Relaxed structures: amorphous SiO2/HfO2 with an oxide layer of 50% Dy and 50% Te

Each slab has the added oxide between SiO2 below and HfO2 above. Learned potentials melted, quenched and relaxed it. DFT then relaxed only its middle, for up to 12 steps.

A slab (Dy4Hf24O110Si24Te4), relaxed in r2SCAN:
166
Lattice="10.5 0 0 0 10.5 0 0 0 30" pbc="T T F"
O 3.003 5.303 5.383
O 2.218 7.992 5.416
O 0.328 6.162 5.616
O 0.389 10.054 5.653
O 3.007 0.001 5.945
O 3.948 2.685 5.936
Si 1.937 6.441 5.921
O 8.006 0.011 6.074
O 9.13 8.247 6.142
Si 4.059 4.326 6.229
O 5.602 4.932 6.163
Si 1.809 9.397 6.178
O 8.254 5.712 6.38
Si 9.46 9.825 6.437
Si 9.542 6.713 6.494
Si 3.913 1.186 6.655
O 5.473 0.71 6.811
Si 6.841 5.403 7.16
Si 6.946 0.243 7.317
O 2.064 6.485 7.546
O 3.537 4.511 7.709
O 1.465 8.93 7.741
O 9.767 10.467 7.927
O 6.519 6.773 7.983
O 10.076 6.903 8.02
O 3.166 1.264 8.101
O 7.048 4.171 8.215
O 6.835 9.361 8.187
O 7.665 1.368 8.268
Si 1.074 7.456 8.381
Si 9.141 1.09 8.943
O 5.352 2.284 9.049
Si 6.793 7.977 9.042
O 10.055 2.446 9.178
Si 3.861 1.802 9.423
Si 6.189 3.603 9.43
Si 3.586 4.571 9.356
O 5.13 4.762 9.811
O 3.074 3.116 9.921
O 8.206 8.112 9.874
O 1.064 7.356 9.976
O 2.824 5.655 10.233
O 5.657 7.88 10.213
O 8.984 0.269 10.342
O 3.961 0.526 10.382
O 0.473 4.636 10.378
Si 10.495 3.12 10.652
O 7.089 3.237 10.685
Si 1.343 5.973 10.83
Si 8.506 9.327 10.953
O 1.056 2.163 11.447
O 7.011 9.628 11.611
Si 5.89 8.458 11.717
O 9.327 3.161 11.802
Si 3.833 0.13 11.909
Si 7.84 3.715 12.003
O 9.49 8.857 12.105
O 7.808 5.312 12.213
O 4.463 9.102 12.223
O 2.248 0.029 12.332
O 1.156 6.338 12.359
Si 1.246 1.248 12.758
O 6.383 7.392 12.841
O 4.568 1.006 12.999
O 7.083 3.046 13.299
O 10.453 0.607 13.447
Si 7.44 6.305 13.459
Dy 0.189 7.836 13.536
O 1.901 2.075 14.037
Te 8.697 0.242 14.228
O 8.776 6.796 14.197
Si 6.076 3.71 14.379
O 4.526 3.436 14.505
O 6.494 5.322 14.461
O 2.485 8.79 14.636
Dy 4.365 10.068 14.555
O 6.595 9.875 14.867
O 9.496 9.311 15.102
O 8.903 1.559 15.652
O 0.662 7.179 15.833
Te 1.694 1.603 15.887
O 6.456 3.289 15.945
O 6.781 7.391 15.944
O 3.53 1.071 16.007
Si 6.507 8.963 16.208
Te 2.379 7.83 16.283
O 2.159 3.307 16.469
Hf 4.228 3.257 16.574
Dy 9.148 7.472 16.674
O 4.966 9.215 16.652
O 8.312 5.028 16.822
Hf 6.371 5.616 16.808
O 4.476 5.149 16.861
Hf 8.147 2.812 17.044
O 7.721 9.312 17.198
O 1.869 9.385 17.226
O 4.84 2.273 18.209
Dy 4.412 0.109 18.312
O 7.293 1.432 18.254
O 2.337 1.24 18.54
O 9.465 3.4 18.451
O 6.687 3.96 18.461
O 6.851 6.618 18.536
O 2.41 6.742 18.542
O 9.895 8.87 18.511
O 9.797 6.315 18.654
O 9.925 0.833 18.844
Te 1.487 5.015 18.996
Hf 8.2 10.151 18.992
Hf 8.268 5.036 19.14
Hf 1.108 10.125 19.063
O 3.149 4.179 19.449
O 6.094 9.478 19.361
O 3.173 9.423 19.584
Hf 6.429 2.385 19.908
Hf 2.743 2.318 20.201
Hf 9.774 2.319 20.233
Hf 9.864 7.626 20.214
Hf 6.444 7.717 20.224
O 0.92 3.529 20.305
Hf 2.829 7.664 20.281
O 0.999 8.743 20.54
O 8.244 8.798 20.491
O 4.618 1.452 20.605
O 8.077 3.559 20.556
O 1.152 6.16 20.633
O 4.646 6.819 20.645
O 7.977 1.038 20.65
O 8.117 6.315 20.744
O 1.114 1.038 20.756
O 2.841 2.269 22.377
O 6.338 2.27 22.374
O 9.839 2.271 22.374
O 2.841 7.517 22.361
O 6.345 7.52 22.36
O 9.848 7.517 22.358
O 2.845 4.987 22.56
O 6.343 4.99 22.553
O 9.843 4.99 22.558
O 2.843 10.242 22.565
O 6.341 10.244 22.569
O 9.844 10.244 22.562
Hf 1.095 6.105 22.841
Hf 4.593 6.106 22.839
Hf 8.094 6.108 22.839
Hf 1.093 0.858 22.856
Hf 4.592 0.859 22.861
Hf 8.094 0.859 22.858
Hf 2.842 8.766 23.949
Hf 9.845 8.766 23.946
Hf 2.843 3.522 23.959
Hf 6.342 3.526 23.954
Hf 9.841 3.523 23.956
Hf 6.343 8.768 23.95
O 1.088 2.224 24.331
O 4.594 2.227 24.334
O 8.091 2.229 24.33
O 1.093 7.469 24.317
O 4.596 7.474 24.312
O 8.096 7.475 24.312
O 1.093 4.667 24.374
O 4.594 4.671 24.375
O 8.09 4.673 24.373
O 1.093 9.911 24.378
O 4.59 9.915 24.384
O 8.096 9.915 24.379

A slab (Dy4Hf24O110Si24Te4), relaxed in r2SCAN:
166
Lattice="10.5 0 0 0 10.5 0 0 0 29" pbc="T T F"
O 7.656 1.917 5.125
O 2.867 2.865 5.09
O 5.545 3.432 5.057
O 0.218 3.483 5.052
O 0.972 0.906 5.188
O 0.403 8.743 5.245
O 8.999 10.304 5.245
O 10.279 6.094 5.362
O 8.203 4.44 5.461
Si 1.363 2.436 5.579
Si 7.058 3.302 5.673
Si 9.795 4.607 5.812
O 2.228 7.192 5.775
Si 0.024 10.211 5.767
Si 4.264 2.882 5.936
Si 7.805 0.562 5.99
Si 0.621 7.326 5.986
O 6.435 10.212 5.986
O 4.045 9.175 6.235
O 4.459 1.349 6.465
Si 3.308 7.849 6.784
Si 5.028 10.358 6.768
O 4.31 6.599 7.074
O 1.403 2.57 7.2
O 6.815 3.069 7.244
O 4.238 3.925 7.194
O 10.083 4.404 7.424
O 0.079 10.281 7.404
O 8.265 0.832 7.535
O 2.075 5.135 7.605
O 0.199 7.421 7.57
Si 3.682 5.298 7.827
Si 1.043 3.939 8
O 2.537 8.238 8.172
O 5.268 10.115 8.348
Si 9.358 0.05 8.456
Si 6.811 3.328 8.834
Si 1.132 7.859 8.853
O 8.473 9.267 8.997
O 7.354 4.86 9.052
O 5.292 2.885 9.268
O 3.934 5.702 9.41
O 1.061 3.626 9.537
O 9.968 0.891 9.707
O 0.459 9.002 9.741
Si 5.003 9.723 9.903
O 7.652 2.515 9.994
O 1.733 6.926 10.104
O 4.106 8.385 10.149
O 7.468 7.092 10.327
Te 1.237 0.407 10.375
Si 3.391 6.915 10.399
Si 7.836 8.71 10.404
O 4.303 0.601 10.479
Si 7.889 5.54 10.451
Si 4.614 2.205 10.57
O 6.42 9.493 10.619
O 3.264 3.017 10.877
O 9.495 5.525 10.878
Si 1.687 3.298 10.983
O 0.963 1.975 11.521
Si 7.204 2.904 11.534
O 7.217 4.557 11.594
O 8.784 8.942 11.653
O 5.648 2.455 11.787
O 1.327 4.55 11.899
O 3.53 6.589 11.962
O 1.378 10.024 11.981
Si 10.338 5.101 12.238
Dy 0.191 8.249 12.158
O 8.006 2.068 12.609
O 9.566 4.009 13.1
O 0.063 6.319 13.235
O 4.526 8.676 13.659
Te 4.249 6.861 13.806
Te 8.623 0.795 14.005
O 10.439 8.654 14.3
Si 9.064 3.771 14.614
O 2.605 6.783 14.608
O 7.64 8.723 14.604
O 7.494 4.098 14.802
O 6.914 1.035 14.903
O 9.472 2.203 14.88
Te 5.345 2.394 14.923
Si 9.131 8.802 15.239
Dy 0.645 6.452 15.44
Dy 5.743 9.421 15.37
O 9.925 4.547 15.748
O 4.563 0.923 15.809
O 9.226 10.364 15.824
O 5.212 7.313 15.908
O 5.013 3.903 16.032
Dy 6.907 5.834 16.04
O 9.242 7.435 16.129
O 5.712 9.397 17.627
O 8.42 2.279 17.698
O 3.239 5.734 17.71
O 8.341 5.709 17.736
O 0.482 5.934 17.688
O 3.227 9.254 17.692
O 0.385 2.244 17.766
O 3.16 2.3 17.774
O 0.371 9.186 17.813
O 5.663 2.222 17.919
O 5.756 5.68 17.851
O 8.374 9.202 17.894
Hf 9.555 0.489 18.026
Hf 9.633 3.938 17.988
Hf 4.332 7.494 17.991
Hf 4.31 0.571 18.1
Hf 4.352 3.962 18.131
Hf 9.545 7.535 18.245
Hf 1.724 2.265 19.273
Hf 7.058 2.252 19.317
Hf 1.783 5.77 19.274
Hf 1.756 9.255 19.263
Hf 6.941 9.268 19.309
Hf 7.048 5.687 19.405
O 2.844 0.51 19.514
O 8.12 0.517 19.513
O 8.184 3.983 19.53
O 2.868 7.508 19.469
O 2.865 4.023 19.564
O 0.315 0.5 19.707
O 0.335 4.063 19.657
O 8.082 7.452 19.651
O 5.545 7.563 19.658
O 5.559 0.432 19.76
O 5.603 4.019 19.786
O 0.36 7.481 19.806
O 1.47 2.256 21.43
O 6.719 2.255 21.428
O 1.472 5.757 21.431
O 6.722 5.757 21.43
O 1.471 9.255 21.429
O 6.721 9.255 21.43
O 4.192 2.254 21.624
O 9.443 2.253 21.623
O 4.192 5.752 21.625
O 9.444 5.752 21.625
O 4.193 9.251 21.625
O 9.443 9.253 21.625
Hf 0.056 0.503 21.912
Hf 5.306 0.503 21.912
Hf 0.058 4.002 21.913
Hf 5.306 4.002 21.913
Hf 0.057 7.504 21.913
Hf 5.308 7.502 21.914
Hf 2.721 2.251 23.013
Hf 7.97 2.251 23.013
Hf 2.721 5.751 23.016
Hf 7.971 5.751 23.015
Hf 2.721 9.25 23.015
Hf 7.971 9.251 23.014
O 1.425 0.505 23.387
O 3.866 0.501 23.436
O 6.674 0.506 23.386
O 9.116 0.501 23.436
O 1.424 4.005 23.387
O 3.867 4.001 23.439
O 6.675 4.005 23.385
O 9.117 4.001 23.438
O 1.424 7.507 23.389
O 3.866 7.499 23.438
O 6.674 7.505 23.389
O 9.116 7.501 23.437

A slab (Dy4Hf24O110Si24Te4), relaxed in r2SCAN:
166
Lattice="10.5 0 0 0 10.5 0 0 0 30" pbc="T T F"
O 1.528 5.65 5.444
O 10.086 7.745 5.543
O 2.357 2.89 5.645
O 7.409 8.107 5.631
O 4.692 8.739 5.585
O 2.846 0.21 5.692
O 0.362 1.265 5.719
O 3.949 4.829 6.069
Si 0.961 7.053 6.125
O 2.122 8.178 6.064
O 8.904 10.155 6.113
Si 1.901 1.433 6.207
Si 2.369 4.428 6.199
O 8.444 2.309 6.344
Si 8.849 8.543 6.264
Si 3.306 9.261 6.291
O 6.804 4.389 6.357
Si 5.981 8.136 6.395
Si 9.491 1.085 6.564
Si 5.364 5.053 6.838
O 5.612 6.641 6.878
Si 8.04 3.655 7.168
O 9.398 4.539 7.42
O 0.579 6.617 7.642
O 1.598 4.3 7.654
O 6.166 9.104 7.703
O 1.927 1.31 7.84
O 8.875 8.168 7.838
O 3.611 9.394 7.891
O 9.86 1.13 8.152
Si 0.256 5.11 8.158
O 5.057 4.369 8.269
O 7.438 3.297 8.645
Si 4.966 9.235 8.781
Si 0.757 1.27 8.956
Si 6.058 3.82 9.425
Si 8.72 8.171 9.4
O 7.689 6.92 9.485
O 5.117 7.797 9.643
O 0.963 10.327 9.73
O 0.02 5.096 9.755
O 10.261 7.859 9.843
O 5.101 10.485 9.795
O 0.878 2.383 10.095
Si 6.278 6.812 10.238
O 5.482 2.58 10.276
O 8.289 9.429 10.254
O 6.066 5.185 10.364
Si 0.807 8.923 10.433
O 2.174 8.065 10.773
Si 5.411 1.088 10.98
Si 10.226 5.236 11.338
Si 0.56 2.379 11.704
O 8.721 5.688 11.711
O 6.712 0.799 11.845
O 6.616 7.323 11.764
O 4.119 1.062 12.005
O 10.388 3.801 12.042
O 10.14 1.166 12.127
O 0.795 6.18 12.116
O 0.376 8.884 12.079
Si 1.476 7.637 12.213
Dy 8.535 10.292 12.17
O 1.981 2.5 12.559
Si 7.709 6.5 12.659
Si 3.048 1.353 13.161
O 2.491 7.602 13.448
O 8.636 7.603 13.428
O 2.098 0.12 13.572
Te 4.209 6.762 13.605
O 6.76 5.661 13.651
O 3.553 5.064 13.857
O 9.194 9.88 14.415
O 8.222 3.575 14.487
O 3.523 2.049 14.562
Dy 1.968 3.785 14.654
O 0.09 2.227 14.846
Si 8.548 8.46 14.819
Hf 0.655 0.179 14.921
Te 6.398 4.077 14.861
O 0.061 4.779 15.14
O 6.99 8.525 15.183
O 0.924 8.632 15.238
Si 9.637 3.481 15.315
O 4.308 7.179 15.4
O 9.162 7.658 16.15
O 6.385 2.429 16.247
O 6.344 5.335 16.232
Te 0.559 7.243 16.382
O 1.715 0.448 16.499
Hf 5.973 7.59 16.546
Dy 3.502 1.477 16.816
O 2.294 3.434 16.799
O 8.681 0.527 16.919
O 9.165 3.281 16.882
O 5.088 9.211 17.114
Te 7.83 2.063 17.485
O 0.514 8.267 17.947
O 6.874 7.828 18.402
O 0.565 5.381 18.614
Dy 8.84 9.343 18.64
O 3.888 2.711 18.72
Hf 2.061 4.079 18.717
O 3.529 0.143 18.815
O 3.688 5.336 18.84
O 6.964 5.086 18.941
O 0.188 0.018 19.018
O 6.95 0.031 18.967
O 3.522 8.097 18.982
Hf 5.307 9.187 19.142
Hf 1.877 9.309 19.233
Hf 5.324 4.14 19.322
O 9.032 7.577 19.93
O 8.874 2.322 20.037
O 1.646 2.497 19.965
Hf 7.283 6.522 20.26
Hf 3.67 1.392 20.383
Hf 0.081 6.277 20.368
Hf 3.531 6.663 20.442
Hf 0.037 1.323 20.468
Hf 7.245 1.251 20.527
O 5.617 2.5 20.477
O 5.473 7.654 20.52
O 1.597 7.759 20.499
O 1.976 0.044 20.907
O 1.944 5.193 20.862
O 5.198 5.194 20.947
O 8.836 10.41 20.922
O 5.209 10.484 20.873
O 8.885 5.28 20.957
O 3.609 6.391 22.548
O 0.107 1.142 22.551
O 3.608 1.141 22.553
O 7.11 1.143 22.552
O 0.11 6.39 22.55
O 7.109 6.393 22.55
O 0.113 3.865 22.747
O 3.611 3.864 22.748
O 7.111 3.866 22.746
O 0.115 9.116 22.748
O 3.611 9.114 22.748
O 7.111 9.116 22.747
Hf 1.862 4.979 23.035
Hf 5.361 4.98 23.034
Hf 8.862 4.979 23.033
Hf 1.864 10.229 23.038
Hf 5.361 10.23 23.037
Hf 8.863 10.229 23.035
Hf 0.112 2.393 24.136
Hf 3.611 2.394 24.137
Hf 7.112 2.394 24.136
Hf 0.113 7.643 24.135
Hf 3.611 7.642 24.135
Hf 7.11 7.643 24.135
O 1.859 1.101 24.507
O 5.361 1.101 24.507
O 8.862 1.097 24.508
O 5.36 6.35 24.505
O 8.86 6.347 24.505
O 1.863 6.351 24.505
O 1.862 3.542 24.565
O 5.362 3.541 24.562
O 8.862 3.539 24.558
O 1.862 8.791 24.567
O 5.361 8.791 24.563
O 8.862 8.787 24.558

A slab (Dy4Hf24O110Si24Te4), relaxed in r2SCAN:
166
Lattice="10.5 0 0 0 10.5 0 0 0 30" pbc="T T F"
O 2.196 9.582 5.398
O 3.457 1.497 5.537
O 4.907 9.695 5.556
O 2.229 6.995 5.683
O 3.56 4.339 5.78
O 10.252 8.343 5.913
Si 3.481 10.419 5.968
Si 1.383 8.343 6.116
O 7.583 8.795 6.168
Si 2.72 5.62 6.446
Si 3.714 2.834 6.467
Si 6.082 9.27 6.633
O 10.402 2.577 6.678
O 9.355 0.16 6.753
O 1.267 4.969 6.767
Si 9.071 9.065 6.824
O 5.261 2.635 6.987
O 6.335 0.138 7.448
Si 0.986 3.529 7.441
Si 9.438 1.567 7.534
O 5.471 8.047 7.496
O 2.467 2.821 7.564
O 3.37 10.364 7.608
O 7.912 2.169 7.686
O 3.667 6.087 7.693
O 1.453 8.596 7.722
Si 6.341 1.71 7.803
O 9.073 8.654 8.412
Si 4.519 7.212 8.505
Si 2.511 9.425 8.626
O 0.241 3.894 8.815
O 10.253 1.353 8.927
O 9.43 6.233 9.153
O 3.45 8.221 9.216
O 5.906 1.859 9.369
O 5.334 6.428 9.635
Si 9 7.696 9.666
O 2.043 10.282 9.846
Si 10.104 4.94 9.891
O 7.545 7.606 10.327
Dy 0.845 1.204 10.676
O 8.935 4.104 10.657
O 9.985 8.275 10.777
Si 6.156 1.868 10.941
Si 6.153 7.043 10.867
O 0.648 5.363 11.076
O 7.75 1.864 11.314
O 5.376 8.31 11.535
O 5.46 0.55 11.611
O 5.534 3.235 11.602
Si 8.625 3.108 11.881
O 6.317 5.849 11.923
Si 0.149 8.583 12.196
O 0.634 10.111 12.21
Si 5.869 9.651 12.304
O 2.266 1.788 12.424
O 10.085 2.518 12.42
O 1.396 7.557 12.383
Si 1.154 5.944 12.532
O 7.469 9.58 12.484
Si 6.145 4.397 12.589
O 2.641 5.25 12.811
O 7.668 3.893 12.954
O 9.59 8.344 13.421
Te 2.365 0.279 13.556
O 0.218 5.737 13.801
Si 8.151 8.962 13.836
O 5.159 9.571 13.799
Te 3.239 3.804 13.909
O 5.17 4.554 13.869
Si 0.109 2.316 14.023
O 7.114 7.711 14.313
O 0.699 0.827 14.457
O 1.174 3.412 14.554
O 9.152 2.489 14.661
Te 5.267 7.903 14.846
O 3.365 1.377 14.901
O 8.27 10.08 14.944
O 3.027 4.822 15.575
O 2.797 9.568 15.702
Dy 0.632 5.401 15.864
Te 8.013 3.263 15.959
Si 3.334 0.49 16.32
O 9.183 4.584 16.445
O 5.67 8.701 16.443
O 1.353 7.272 16.719
Dy 0.568 9.317 16.69
O 4.892 6.278 16.847
Si 4.017 4.92 16.942
Dy 7.413 9.993 16.896
O 8.488 1.758 16.972
O 4.712 0.755 17.126
O 4.896 3.607 17.148
O 8.975 8.466 17.127
O 2.04 0.873 17.252
O 2.911 5.205 18.137
O 10.279 0.595 18.628
Hf 5.295 2.128 18.609
O 7.104 3.33 18.645
O 10.425 5.983 18.581
O 7.14 6.148 18.575
Hf 5.408 7.267 18.599
O 6.97 0.804 18.714
O 10.439 3.182 18.73
O 3.5 8.193 18.687
O 0.394 8.572 18.723
O 6.913 8.679 18.734
Hf 1.746 7.023 18.813
Hf 8.811 7.267 18.821
Hf 1.492 1.861 18.958
O 3.346 2.661 18.961
Hf 8.709 1.924 19.101
O 5.02 5.692 19.886
O 4.921 0.429 20.027
Hf 6.957 4.685 20.13
O 1.834 0.335 20.207
Hf 3.401 4.334 20.17
Hf 10.432 4.61 20.213
O 1.781 5.636 20.349
Hf 3.453 9.527 20.258
Hf 10.444 9.794 20.25
Hf 6.776 9.957 20.267
O 8.721 5.7 20.435
O 8.649 0.429 20.534
O 8.861 8.382 20.541
O 5.28 3.224 20.574
O 1.624 3.129 20.7
O 8.713 3.194 20.698
O 1.762 8.31 20.706
O 5.246 8.411 20.659
O 3.471 4.297 22.331
O 6.973 4.299 22.329
O 10.472 4.298 22.329
O 3.468 9.545 22.311
O 6.97 9.546 22.313
O 10.472 9.546 22.311
O 3.476 1.772 22.52
O 6.975 1.775 22.521
O 10.473 1.775 22.52
O 3.473 7.02 22.514
O 6.972 7.02 22.513
O 10.472 7.02 22.512
Hf 1.725 2.889 22.816
Hf 5.224 2.889 22.816
Hf 8.723 2.89 22.816
Hf 1.723 8.137 22.796
Hf 5.223 8.137 22.796
Hf 8.723 8.136 22.796
Hf 3.474 0.298 23.899
Hf 6.975 0.3 23.9
Hf 10.474 0.3 23.899
Hf 3.472 5.557 23.91
Hf 6.972 5.557 23.91
Hf 10.472 5.556 23.909
O 5.226 1.449 24.338
O 8.724 1.449 24.337
O 1.724 1.45 24.335
O 1.721 4.264 24.284
O 5.223 4.265 24.284
O 8.721 4.264 24.285
O 1.722 6.706 24.329
O 5.222 6.707 24.331
O 8.722 6.706 24.331
O 1.724 9.512 24.264
O 5.221 9.511 24.263
O 8.726 9.509 24.264

A slab (Dy4Hf24O110Si24Te4), relaxed in r2SCAN:
166
Lattice="10.5 0 0 0 10.5 0 0 0 30" pbc="T T F"
O 2.8 1.732 5.33
O 3.78 4.45 5.423
O 2.109 9.531 5.562
O 5.702 6.305 5.678
O 2.849 6.98 5.755
Si 3.501 2.99 6.112
Si 4.111 5.93 6.074
O 8.087 7.658 6.148
Si 2.239 0.499 6.26
Si 1.842 8.138 6.404
O 0.204 7.961 6.46
O 4.866 2.257 6.602
O 8.111 5.045 6.551
Si 7.133 6.383 6.55
O 0.777 1.049 6.687
O 9.102 10.183 6.665
Si 9.228 8.556 6.918
O 8.94 2.442 6.975
Si 9.775 1.052 7.274
O 2.535 3.349 7.377
O 3.264 0.193 7.542
Si 8.142 3.76 7.576
O 4.159 5.885 7.697
O 6.579 3.515 7.854
O 2.259 8.384 7.973
Si 5.511 2.351 8.076
O 6.653 6.576 8.092
O 4.837 8.443 8.106
Si 3.508 9.333 8.436
Si 5.133 6.892 8.541
O 8.918 8.432 8.508
O 6.283 1.079 8.722
O 9.939 0.973 8.894
Si 2.794 3.078 8.946
O 4.367 2.756 9.145
O 8.663 4.085 9.087
O 2.005 1.862 9.676
O 2.464 4.409 9.837
O 6.681 9.246 9.843
O 4.104 10.021 9.792
Si 5.69 0.049 9.958
Si 8.223 8.762 9.957
O 5.003 6.431 10.072
Si 9.349 1.047 10.394
Si 8.247 3.784 10.586
O 8.136 2.131 10.655
O 8.944 10.023 10.729
O 6.742 4.394 10.917
O 8.356 7.438 10.904
O 5.729 0.822 11.347
Si 1.63 1.725 11.252
O 0.035 1.577 11.356
Si 2.767 4.458 11.434
Si 5.579 5.6 11.354
O 9.373 4.275 11.612
O 4.396 4.394 11.69
O 2.271 0.403 11.954
O 2.208 3.039 12.038
O 2.195 5.785 12.111
Dy 5.898 2.648 12.37
Si 8.856 7.164 12.439
O 10.479 7.155 12.371
O 5.875 6.437 12.605
Si 1.422 6.88 13.024
O 2.195 8.353 12.966
Si 1.768 9.908 13.118
Si 8.936 4.312 13.231
O 0.145 9.996 13.181
O 8.415 5.88 13.297
O 8.33 8.485 13.264
O 7.727 3.239 13.354
O 10.143 4.087 14.232
O 5.392 2.144 14.437
Te 9.188 9.742 14.367
O 1.43 6.468 14.581
O 2.283 10.371 14.592
Te 5.726 7.078 15.397
O 10.022 8.547 15.532
Te 6.792 1.746 15.62
O 4.144 8.051 15.664
Te 2.999 1.292 15.823
O 1.82 2.704 15.94
O 7.037 8.404 15.915
Dy 0.66 4.687 15.999
Dy 2.01 8.109 16.017
O 7.048 3.511 16.328
O 8.971 0.083 16.84
O 9.162 5.275 16.842
O 5.733 1.005 16.958
O 5.759 6.108 16.985
O 2.231 0.167 17.108
O 1.834 6.354 17.166
Si 8.301 3.968 17.294
Hf 8.477 8.711 17.311
O 9.363 2.758 17.492
O 10.124 8.161 18.379
Hf 9.113 1.005 18.672
O 7.599 4.556 18.71
O 7.502 7.34 18.709
O 4.009 1.968 18.828
O 7.555 9.902 18.779
O 7.342 1.963 18.945
O 4.063 4.721 18.875
O 0.667 4.777 18.872
O 4.072 7.231 18.882
O 4.069 9.925 18.942
Hf 2.433 5.978 19.041
O 0.462 0.158 19.078
Hf 5.694 0.825 19.147
Hf 5.753 6.117 19.051
Dy 9.358 6.121 19.105
Hf 2.426 0.666 19.169
O 1.937 7.619 20.146
O 2.072 2.335 20.306
O 9.434 2.365 20.254
Hf 0.286 8.931 20.322
Hf 3.991 3.398 20.367
Hf 7.495 3.357 20.445
Hf 3.998 8.595 20.405
Hf 0.488 3.587 20.484
Hf 7.523 8.662 20.465
O 5.793 7.513 20.616
O 5.686 2.268 20.689
O 5.875 4.806 20.748
O 9.274 7.603 20.746
O 5.792 10.057 20.833
O 9.125 10.149 20.839
O 2.329 4.846 20.884
O 9.217 4.797 20.897
O 2.304 10.034 20.859
O 0.501 3.686 22.525
O 4.002 3.685 22.521
O 7.502 3.684 22.523
O 0.501 8.936 22.521
O 4.002 8.934 22.522
O 7.501 8.934 22.523
O 0.502 0.962 22.719
O 4.002 0.961 22.718
O 7.503 0.962 22.72
O 0.503 6.213 22.716
O 4.002 6.212 22.72
O 7.503 6.211 22.719
Hf 2.251 5.099 23.007
Hf 5.752 5.099 23.007
Hf 9.253 5.099 23.007
Hf 2.251 10.349 23.004
Hf 5.752 10.349 23.006
Hf 9.251 10.35 23.006
Hf 0.502 2.435 24.107
Hf 4.002 2.435 24.105
Hf 7.502 2.436 24.107
Hf 0.502 7.684 24.105
Hf 4.003 7.685 24.107
Hf 7.504 7.684 24.106
O 2.251 1.288 24.53
O 5.752 1.289 24.531
O 9.252 1.29 24.532
O 2.255 3.729 24.479
O 5.748 3.73 24.48
O 9.249 3.731 24.481
O 2.251 6.539 24.532
O 5.753 6.539 24.531
O 9.255 6.538 24.532
O 2.25 8.98 24.477
O 5.752 8.979 24.48
O 9.251 8.979 24.479
